Relaxed point defects in Sn3GeO5 (P21)

Each is one defect in a periodic cell, named by the atoms that it adds and removes. Nearby atoms may have rearranged, and its site needn't be the most stable one. Unless it was free, the lattice is the bulk crystal's, which may come from another functional.

One interstitial Co atom (CoGe8O40Sn24, charge +2, atomic moments summing to 2.9 μB), loosely relaxed in r2SCAN:
73
Lattice="0.6586 0 -10.9762 0.3293 -10.0305 -5.4881 -10.4548 0 -5.4776" pbc="T T T"
O -7.855 -9.092 -20.321
Ge -7.164 -9.837 -18.848
O -5.526 -9.284 -18.438
O -8.173 -9.229 -17.487
O -2.767 -9.136 -17.531
O -8.769 -3.311 -17.23
Sn -4.356 -5.062 -16.458
Sn -9.786 -5.006 -16.492
Sn -7.256 -7.535 -16.157
Sn -9.632 -0.063 -16.188
Sn -1.823 -7.551 -16.118
O -5.394 -8.382 -15.665
O 0.069 -8.381 -15.685
O -5.966 -4.129 -15.354
O -2.726 -9.11 -14.884
O -8.255 -9.027 -14.842
O -8.648 -4.25 -14.485
O -3.283 -4.309 -14.472
O -6.846 -6.551 -14.025
O -1.391 -6.536 -14.028
Ge -7.006 -4.787 -14.034
Ge -1.611 -4.773 -14.042
Sn -4.874 -7.544 -13.765
Sn 0.567 -7.536 -13.752
Sn -4.368 -2.631 -13.659
Sn -9.639 -2.542 -13.652
Ge -7.55 -9.773 -13.375
Ge -2.101 -9.795 -13.37
O -7.665 -1.568 -13.426
O -5.893 -9.261 -12.96
O -0.422 -9.322 -12.957
O -6.314 -4.035 -12.57
O -0.933 -4.023 -12.572
O -3.099 -9.106 -12.054
O -8.533 -9.178 -12.002
O -3.725 -3.39 -11.759
O -9.142 -3.359 -11.738
Sn -7.25 -2.538 -11.257
Sn -1.864 -2.549 -11.26
Sn -4.759 -9.983 -10.97
Sn 0.618 -9.922 -10.958
Sn -4.713 -5.053 -10.968
Sn -4.733 -0.018 -10.939
Sn -2.231 -7.423 -10.757
Sn -7.633 -7.494 -10.694
O -0.261 -8.154 -10.368
O -5.786 -8.332 -10.216
O -6.311 -4.112 -9.872
O -0.955 -4.067 -9.9
O -3.274 -8.908 -9.445
O -8.953 -4.26 -8.964
O -3.616 -4.247 -8.997
O -1.777 -6.533 -8.608
Ge -1.963 -4.777 -8.587
O -7.201 -6.555 -8.545
Ge -7.299 -4.791 -8.537
Sn 0.179 -7.607 -8.333
Sn -5.216 -7.532 -8.307
Sn -4.687 -2.555 -8.192
Sn -9.815 -2.576 -8.141
Ge -2.595 -9.695 -8.001
O -0.819 -9.508 -7.993
O -7.995 -1.521 -7.931
O -2.628 -1.542 -7.832
O -1.325 -4.066 -7.074
O -6.628 -4.036 -7.065
O -4.09 -3.332 -6.255
Sn -2.23 -2.551 -5.923
Sn -7.511 -2.528 -5.719
Sn 0.29 -5.021 -5.516
O -1.294 -4.05 -4.396
Co -1.278 -1.354 -3.778
O -2.942 -1.46 -2.71
